Relaxed surfaces of ScSb5O14 (P21)

Miller indices refer to the conventional cell with roughly a = 17.5 Å, b = 4.8 Å, c = 5.5 Å, beta = 91.5°. A slab's termination, or an adsorbate's site, needn't be the most stable one. Unless it was free, the lattice is the bulk crystal's, which may come from another functional.

A (100) slab (28 O, 10 Sb and 2 Sc atoms), relaxed in r2SCAN:
40
Lattice="4.801 0 0 0 5.5101 0 0 0 31.2989" pbc="T T F"
O 1.494 2.029 7.371
O 0.935 4.782 7.38
Sb 2.304 0.415 8.177
Sb 0.126 3.166 8.183
O 3.936 1.453 8.254
O 3.296 4.209 8.261
O 1.588 0.518 9.957
O 0.845 3.239 9.965
O 3.282 2.387 11.179
O 3.966 5.145 11.151
Sb 2.467 0.72 11.638
Sb 4.787 3.504 11.647
O 1.516 4.597 12.428
O 0.935 1.836 12.524
O 3.241 0.717 13.565
O 4.056 3.415 13.606
Sb 4.771 1.728 14.32
Sc 2.357 4.504 14.341
O 0.774 0.122 15.04
O 1.438 2.773 15.185
O 3.839 1.674 16.114
O 3.174 4.325 16.259
Sb 2.37 2.72 16.979
Sc 4.758 5.454 16.958
O 1.655 1.033 17.693
O 0.84 3.731 17.734
O 3.335 2.612 18.775
O 3.916 5.361 18.871
Sb 2.386 0.943 19.652
Sb 0.067 3.728 19.661
O 0.882 2.061 20.12
O 1.566 4.813 20.148
O 3.245 1.209 21.334
O 3.988 3.93 21.342
O 0.896 0.239 23.037
O 1.536 2.995 23.045
Sb 2.527 1.282 23.116
Sb 4.705 4.033 23.122
O 3.894 2.419 23.927
O 3.336 5.176 23.918

A (100) slab with H added as an adsorbate (1 H, 56 O, 20 Sb and 4 Sc atoms), relaxed in r2SCAN with the first 64 atoms held:
81
Lattice="4.801 5.5101 0 -4.801 5.5101 0 0 0 31.2989" pbc="T T F"
O 1.494 2.029 6.121
O -3.866 4.782 6.13
O 0.935 4.782 6.13
O 1.494 7.539 6.121
Sb 0.126 3.166 6.933
Sb -2.497 5.925 6.927
Sb 2.304 5.925 6.927
Sb 0.126 8.676 6.933
O -0.865 1.453 7.004
O -1.505 4.209 7.011
O 3.296 4.209 7.011
O -0.865 6.963 7.004
O 0.845 3.239 8.715
O -3.213 6.028 8.707
O 1.588 6.028 8.707
O 0.845 8.749 8.715
O -1.519 2.387 9.929
O -0.835 5.145 9.901
O 3.966 5.145 9.901
O -1.519 7.897 9.929
Sb -0.014 3.504 10.397
Sb -2.334 6.23 10.388
Sb 2.467 6.23 10.388
Sb -0.014 9.015 10.397
O -3.285 4.597 11.178
O 1.516 4.597 11.178
O 0.935 1.836 11.274
O 0.935 7.346 11.274
O -1.56 6.227 12.315
O 3.241 6.227 12.315
O -0.745 3.415 12.356
O -0.745 8.925 12.356
Sb -0.03 1.728 13.07
Sc -2.444 4.504 13.091
Sc 2.357 4.504 13.091
Sb -0.03 7.238 13.07
O -4.027 5.633 13.79
O 0.774 5.633 13.79
O 1.438 2.773 13.935
O 1.438 8.284 13.935
O -0.962 1.674 14.864
O -0.962 7.184 14.864
O -1.627 4.325 15.009
O 3.174 4.325 15.009
Sb 2.37 2.72 15.729
Sc -0.043 5.454 15.708
Sb 2.37 8.23 15.729
Sc -0.043 10.964 15.708
O -3.146 6.543 16.443
O 1.655 6.543 16.443
O 0.84 3.731 16.484
O 0.84 9.241 16.484
O -1.466 2.612 17.525
O -1.466 8.122 17.525
O -0.885 5.361 17.621
O 3.916 5.361 17.621
Sb 0.067 3.728 18.411
Sb -2.415 6.454 18.402
Sb 2.386 6.454 18.402
Sb 0.067 9.238 18.411
O 0.882 2.061 18.87
O -3.235 4.813 18.898
O 1.566 4.813 18.898
O 0.882 7.571 18.87
O -0.833 3.891 20.093
O -1.588 6.707 20.114
O 3.26 6.735 20.079
O -0.767 9.456 20.131
O 0.79 5.853 21.491
Sb -0.032 4.125 21.814
Sb 2.394 6.829 21.786
O 1.535 3.022 21.86
Sb -2.196 6.817 21.934
O 1.581 8.592 21.858
Sb -0.115 9.618 21.939
O -3.912 5.862 22.116
H -0.134 1.693 22.643
O 3.22 5.273 22.639
O -0.863 2.375 22.662
O -1.391 5.161 22.721
O -0.874 7.993 22.766

A (100) slab (56 O, 20 Sb and 4 Sc atoms), relaxed in HSE06+D4 with the first 64 atoms held:
80
Lattice="4.801 5.5101 0 -4.801 5.5101 0 0 0 31.2989" pbc="T T F"
O 1.494 2.029 6.121
O -3.866 4.782 6.13
O 0.935 4.782 6.13
O 1.494 7.539 6.121
Sb 0.126 3.166 6.933
Sb -2.497 5.925 6.927
Sb 2.304 5.925 6.927
Sb 0.126 8.676 6.933
O -0.865 1.453 7.004
O -1.505 4.209 7.011
O 3.296 4.209 7.011
O -0.865 6.963 7.004
O 0.845 3.239 8.715
O -3.213 6.028 8.707
O 1.588 6.028 8.707
O 0.845 8.749 8.715
O -1.519 2.387 9.929
O -0.835 5.145 9.901
O 3.966 5.145 9.901
O -1.519 7.897 9.929
Sb -0.014 3.504 10.397
Sb -2.334 6.23 10.388
Sb 2.467 6.23 10.388
Sb -0.014 9.015 10.397
O -3.285 4.597 11.178
O 1.516 4.597 11.178
O 0.935 1.836 11.274
O 0.935 7.346 11.274
O -1.56 6.227 12.315
O 3.241 6.227 12.315
O -0.745 3.415 12.356
O -0.745 8.925 12.356
Sb -0.03 1.728 13.07
Sc -2.444 4.504 13.091
Sc 2.357 4.504 13.091
Sb -0.03 7.238 13.07
O -4.027 5.633 13.79
O 0.774 5.633 13.79
O 1.438 2.773 13.935
O 1.438 8.284 13.935
O -0.962 1.674 14.864
O -0.962 7.184 14.864
O -1.627 4.325 15.009
O 3.174 4.325 15.009
Sb 2.37 2.72 15.729
Sc -0.043 5.454 15.708
Sb 2.37 8.23 15.729
Sc -0.043 10.964 15.708
O -3.146 6.543 16.443
O 1.655 6.543 16.443
O 0.84 3.731 16.484
O 0.84 9.241 16.484
O -1.466 2.612 17.525
O -1.466 8.122 17.525
O -0.885 5.361 17.621
O 3.916 5.361 17.621
Sb 0.067 3.728 18.411
Sb -2.415 6.454 18.402
Sb 2.386 6.454 18.402
Sb 0.067 9.238 18.411
O 0.882 2.061 18.87
O -3.235 4.813 18.898
O 1.566 4.813 18.898
O 0.882 7.571 18.87
O -0.81 3.937 20.076
O -1.56 6.729 20.069
O 3.241 6.729 20.069
O -0.81 9.447 20.076
O 1.511 2.984 21.773
Sb -0.096 4.044 21.842
O -3.883 5.738 21.764
O 0.918 5.738 21.764
Sb -2.277 6.803 21.837
Sb 2.524 6.803 21.837
O 1.511 8.494 21.773
Sb -0.096 9.554 21.842
O -0.93 2.447 22.638
O -1.444 5.204 22.628
O 3.357 5.204 22.628
O -0.93 7.958 22.638

A (100) slab with H added as an adsorbate (1 H, 56 O, 20 Sb and 4 Sc atoms), relaxed in HSE06+D4 with the first 64 atoms held:
81
Lattice="4.801 5.5101 0 -4.801 5.5101 0 0 0 31.2989" pbc="T T F"
O 1.494 2.029 6.121
O -3.866 4.782 6.13
O 0.935 4.782 6.13
O 1.494 7.539 6.121
Sb 0.126 3.166 6.933
Sb -2.497 5.925 6.927
Sb 2.304 5.925 6.927
Sb 0.126 8.676 6.933
O -0.865 1.453 7.004
O -1.505 4.209 7.011
O 3.296 4.209 7.011
O -0.865 6.963 7.004
O 0.845 3.239 8.715
O -3.213 6.028 8.707
O 1.588 6.028 8.707
O 0.845 8.749 8.715
O -1.519 2.387 9.929
O -0.835 5.145 9.901
O 3.966 5.145 9.901
O -1.519 7.897 9.929
Sb -0.014 3.504 10.397
Sb -2.334 6.23 10.388
Sb 2.467 6.23 10.388
Sb -0.014 9.015 10.397
O -3.285 4.597 11.178
O 1.516 4.597 11.178
O 0.935 1.836 11.274
O 0.935 7.346 11.274
O -1.56 6.227 12.315
O 3.241 6.227 12.315
O -0.745 3.415 12.356
O -0.745 8.925 12.356
Sb -0.03 1.728 13.07
Sc -2.444 4.504 13.091
Sc 2.357 4.504 13.091
Sb -0.03 7.238 13.07
O -4.027 5.633 13.79
O 0.774 5.633 13.79
O 1.438 2.773 13.935
O 1.438 8.284 13.935
O -0.962 1.674 14.864
O -0.962 7.184 14.864
O -1.627 4.325 15.009
O 3.174 4.325 15.009
Sb 2.37 2.72 15.729
Sc -0.043 5.454 15.708
Sb 2.37 8.23 15.729
Sc -0.043 10.964 15.708
O -3.146 6.543 16.443
O 1.655 6.543 16.443
O 0.84 3.731 16.484
O 0.84 9.241 16.484
O -1.466 2.612 17.525
O -1.466 8.122 17.525
O -0.885 5.361 17.621
O 3.916 5.361 17.621
Sb 0.067 3.728 18.411
Sb -2.415 6.454 18.402
Sb 2.386 6.454 18.402
Sb 0.067 9.238 18.411
O 0.882 2.061 18.87
O -3.235 4.813 18.898
O 1.566 4.813 18.898
O 0.882 7.571 18.87
O -0.845 3.891 20.066
O -1.574 6.723 20.085
O 3.24 6.746 20.076
O -0.747 9.466 20.126
O 0.826 5.821 21.453
O 1.558 3.068 21.781
Sb -0.024 4.134 21.76
Sb 2.398 6.833 21.789
Sb -2.205 6.84 21.878
O 1.542 8.564 21.939
Sb -0.114 9.625 21.934
O -3.889 5.931 22.075
H -0.085 1.746 22.573
O -0.808 2.431 22.61
O -1.386 5.18 22.625
O 3.282 5.326 22.651
O -0.917 7.976 22.724
